Relaxed structures: PdAuSb2

In PdAuSb2, every Au atom was replaced by Cu, Zn or Pt. Each began in the structure of PdAuSb2, and the atoms and the lattice relaxed within its symmetry.

PdAuSb2 (P-3m1), relaxed in AM05 (VASP):
{"group": "P-3m1", "cell": {"a": 4.257, "c": 5.509}, "sites": [["Au", "1b", 0, 0, 0.5], ["Pd", "1a", 0, 0, 0], ["Sb", "2d", "1/3", "2/3", 0.2238]]}

PdAuSb2 (P-3m1), relaxed in vdW-DF2 (VASP):
{"group": "P-3m1", "cell": {"a": 4.485, "c": 5.896}, "sites": [["Au", "1b", 0, 0, 0.5], ["Pd", "1a", 0, 0, 0], ["Sb", "2d", "1/3", "2/3", 0.2171]]}

PdAuSb2 (P-3m1), relaxed in HSE06 (our DFT code):
{"group": "P-3m1", "cell": {"a": 4.28, "c": 5.567}, "sites": [["Au", "1b", 0, 0, 0.5], ["Pd", "1a", 0, 0, 0], ["Sb", "2d", "1/3", "2/3", 0.217]]}

PdAuSb2 (P-3m1), relaxed in HISS (our DFT code):
{"group": "P-3m1", "cell": {"a": 4.266, "c": 5.56}, "sites": [["Au", "1b", 0, 0, 0.5], ["Pd", "1a", 0, 0, 0], ["Sb", "2d", "1/3", "2/3", 0.2162]]}

PdCuSb2 (P-3m1), relaxed in r2SCAN (our DFT code):
{"group": "P-3m1", "cell": {"a": 4.189, "c": 5.284}, "sites": [["Cu", "1b", 0, 0, 0.5], ["Pd", "1a", 0, 0, 0], ["Sb", "2d", "1/3", "2/3", 0.2464]]}

PdCuSb2 (P-3m1), relaxed in AM05 (VASP):
{"group": "P-3m1", "cell": {"a": 4.161, "c": 5.218}, "sites": [["Cu", "1b", 0, 0, 0.5], ["Pd", "1a", 0, 0, 0], ["Sb", "2d", "1/3", "2/3", 0.2471]]}

PdCuSb2 (P-3m1), relaxed in vdW-DF2 (VASP):
{"group": "P-3m1", "cell": {"a": 4.39, "c": 5.562}, "sites": [["Cu", "1b", 0, 0, 0.5], ["Pd", "1a", 0, 0, 0], ["Sb", "2d", "1/3", "2/3", 0.2423]]}

PdCuSb2 (P-3m1), relaxed in r2SCAN+SOC (our DFT code):
{"group": "P-3m1", "cell": {"a": 4.188, "c": 5.285}, "sites": [["Cu", "1b", 0, 0, 0.5], ["Pd", "1a", 0, 0, 0], ["Sb", "2d", "1/3", "2/3", 0.2467]]}

PdCuSb2 (P-3m1), relaxed in HSE06 (our DFT code):
{"group": "P-3m1", "cell": {"a": 4.198, "c": 5.266}, "sites": [["Cu", "1b", 0, 0, 0.5], ["Pd", "1a", 0, 0, 0], ["Sb", "2d", "1/3", "2/3", 0.2369]]}

PdCuSb2 (P-3m1), relaxed in HISS (our DFT code):
{"group": "P-3m1", "cell": {"a": 4.186, "c": 5.264}, "sites": [["Cu", "1b", 0, 0, 0.5], ["Pd", "1a", 0, 0, 0], ["Sb", "2d", "1/3", "2/3", 0.2348]]}

PdZnSb2 (P-3m1), relaxed in PBEsol (our DFT code):
{"group": "P-3m1", "cell": {"a": 4.348, "c": 5.143}, "sites": [["Pd", "1a", 0, 0, 0], ["Sb", "2d", "1/3", "2/3", 0.2265], ["Zn", "1b", 0, 0, 0.5]]}

PdZnSb2 (P-3m1), relaxed in AM05 (VASP):
{"group": "P-3m1", "cell": {"a": 4.343, "c": 5.145}, "sites": [["Pd", "1a", 0, 0, 0], ["Sb", "2d", "1/3", "2/3", 0.2259], ["Zn", "1b", 0, 0, 0.5]]}

PdZnSb2 (P-3m1), relaxed in vdW-DF2 (VASP):
{"group": "P-3m1", "cell": {"a": 4.619, "c": 5.448}, "sites": [["Pd", "1a", 0, 0, 0], ["Sb", "2d", "1/3", "2/3", 0.2141], ["Zn", "1b", 0, 0, 0.5]]}

PdZnSb2 (P-3m1), relaxed in r2SCAN+SOC (our DFT code):
{"group": "P-3m1", "cell": {"a": 4.372, "c": 5.21}, "sites": [["Pd", "1a", 0, 0, 0], ["Sb", "2d", "1/3", "2/3", 0.2252], ["Zn", "1b", 0, 0, 0.5]]}

PdZnSb2 (P-3m1), relaxed in HSE06 (our DFT code):
{"group": "P-3m1", "cell": {"a": 4.368, "c": 5.221}, "sites": [["Pd", "1a", 0, 0, 0], ["Sb", "2d", "1/3", "2/3", 0.2198], ["Zn", "1b", 0, 0, 0.5]]}

PdZnSb2 (P-3m1), relaxed in HISS (our DFT code):
{"group": "P-3m1", "cell": {"a": 4.349, "c": 5.216}, "sites": [["Pd", "1a", 0, 0, 0], ["Sb", "2d", "1/3", "2/3", 0.2202], ["Zn", "1b", 0, 0, 0.5]]}

PdPtSb2 (P-3m1), relaxed in AM05 (VASP):
{"group": "P-3m1", "cell": {"a": 4.117, "c": 5.517}, "sites": [["Pd", "1a", 0, 0, 0], ["Pt", "1b", 0, 0, 0.5], ["Sb", "2d", "1/3", "2/3", 0.2555]]}

PdPtSb2 (P-3m1), relaxed in vdW-DF2 (VASP):
{"group": "P-3m1", "cell": {"a": 4.292, "c": 5.981}, "sites": [["Pd", "1a", 0, 0, 0], ["Pt", "1b", 0, 0, 0.5], ["Sb", "2d", "1/3", "2/3", 0.2585]]}

PdPtSb2 (P-3m1), relaxed in r2SCAN+SOC (our DFT code):
{"group": "P-3m1", "cell": {"a": 4.128, "c": 5.628}, "sites": [["Pd", "1a", 0, 0, 0], ["Pt", "1b", 0, 0, 0.5], ["Sb", "2d", "1/3", "2/3", 0.2599]]}

PdCuSb2 (P-3m1), held on the lattice of PdAuSb2, relaxed in r2SCAN (our DFT code):
{"group": "P-3m1", "cell": {"a": 4.291, "c": 5.578}, "sites": [["Cu", "1b", 0, 0, 0.5], ["Pd", "1a", 0, 0, 0], ["Sb", "2d", "1/3", "2/3", 0.2348]]}

PdCuSb2 (P-3m1), held on the lattice of PdAuSb2, relaxed in PBEsol (our DFT code):
{"group": "P-3m1", "cell": {"a": 4.261, "c": 5.52}, "sites": [["Cu", "1b", 0, 0, 0.5], ["Pd", "1a", 0, 0, 0], ["Sb", "2d", "1/3", "2/3", 0.2384]]}

PdCuSb2 (P-3m1), held on the lattice of PdAuSb2, relaxed in AM05 (VASP):
{"group": "P-3m1", "cell": {"a": 4.256, "c": 5.509}, "sites": [["Cu", "1b", 0, 0, 0.5], ["Pd", "1a", 0, 0, 0], ["Sb", "2d", "1/3", "2/3", 0.2369]]}

PdCuSb2 (P-3m1), held on the lattice of PdAuSb2, relaxed in vdW-DF2 (VASP):
{"group": "P-3m1", "cell": {"a": 4.485, "c": 5.896}, "sites": [["Cu", "1b", 0, 0, 0.5], ["Pd", "1a", 0, 0, 0], ["Sb", "2d", "1/3", "2/3", 0.2307]]}

PdCuSb2 (P-3m1), held on the lattice of PdAuSb2, relaxed in r2SCAN+SOC (our DFT code):
{"group": "P-3m1", "cell": {"a": 4.284, "c": 5.572}, "sites": [["Cu", "1b", 0, 0, 0.5], ["Pd", "1a", 0, 0, 0], ["Sb", "2d", "1/3", "2/3", 0.2354]]}

PdCuSb2 (P-3m1), held on the lattice of PdAuSb2, relaxed in HSE06 (our DFT code):
{"group": "P-3m1", "cell": {"a": 4.28, "c": 5.568}, "sites": [["Cu", "1b", 0, 0, 0.5], ["Pd", "1a", 0, 0, 0], ["Sb", "2d", "1/3", "2/3", 0.2254]]}

PdCuSb2 (P-3m1), held on the lattice of PdAuSb2, relaxed in HISS (our DFT code):
{"group": "P-3m1", "cell": {"a": 4.266, "c": 5.561}, "sites": [["Cu", "1b", 0, 0, 0.5], ["Pd", "1a", 0, 0, 0], ["Sb", "2d", "1/3", "2/3", 0.2216]]}
